Relaxed point defects in Ta3C (R-3m)

Each is one defect in a periodic cell, named by the atoms that it adds and removes. Nearby atoms may have rearranged, and its site needn't be the most stable one. Unless it was free, the lattice is the bulk crystal's, which may come from another functional.

F in place of one C atom (C15FTa48), relaxed in r2SCAN:
64
Lattice="6.1413 -3.5457 -7.376 0 7.0913 -7.376 6.1413 3.5457 7.376" pbc="T T T"
Ta 6.141 1.772 -12.337
Ta 4.605 4.432 -12.337
Ta 7.677 4.432 -12.337
C 4.607 2.66 -11.063
C 7.676 2.66 -11.063
C 6.141 5.317 -11.063
Ta 6.141 3.546 -9.79
Ta 4.61 -0.893 -7.376
Ta 3.071 1.773 -7.376
Ta 6.141 1.758 -7.395
Ta 1.531 4.439 -7.376
Ta 4.593 4.44 -7.395
Ta 7.69 4.44 -7.395
Ta 4.523 2.612 -5.074
Ta 7.759 2.612 -5.074
Ta 6.141 5.414 -5.074
Ta 3.067 -0.007 -4.956
Ta 9.215 -0.007 -4.956
Ta 1.528 2.66 -4.956
Ta 10.755 2.66 -4.956
Ta 4.602 7.984 -4.956
Ta 7.681 7.984 -4.956
Ta 6.141 0.007 -4.94
Ta 3.077 5.315 -4.94
Ta 9.206 5.315 -4.94
C 3.071 -1.773 -3.688
C 4.62 0.91 -3.688
C 7.663 0.91 -3.688
C 0 3.546 -3.688
C 3.098 3.546 -3.688
F 6.141 3.546 -3.688
C 9.184 3.546 -3.688
C 4.62 6.181 -3.688
C 7.663 6.181 -3.688
Ta 4.602 -0.893 -2.42
Ta 7.681 -0.893 -2.42
Ta 3.077 1.776 -2.436
Ta 9.206 1.776 -2.436
Ta 1.528 4.432 -2.42
Ta 10.755 4.432 -2.42
Ta 3.067 7.098 -2.42
Ta 6.141 7.084 -2.436
Ta 9.215 7.098 -2.42
Ta 6.141 1.677 -2.302
Ta 4.523 4.48 -2.302
Ta 7.759 4.48 -2.302
Ta 0 0 0
Ta 3.063 0 0
Ta 6.141 0 0
Ta 9.22 0 0
Ta 1.531 2.652 0
Ta 4.593 2.652 0.019
Ta 7.69 2.652 0.019
Ta 3.071 5.319 0
Ta 6.141 5.334 0.019
Ta 4.61 7.985 0
Ta 6.141 3.546 2.414
C 3.071 1.773 3.688
C 6.141 1.774 3.686
C 4.607 4.432 3.686
C 7.676 4.432 3.686
Ta 4.605 2.659 4.961
Ta 7.677 2.659 4.961
Ta 6.141 5.319 4.961
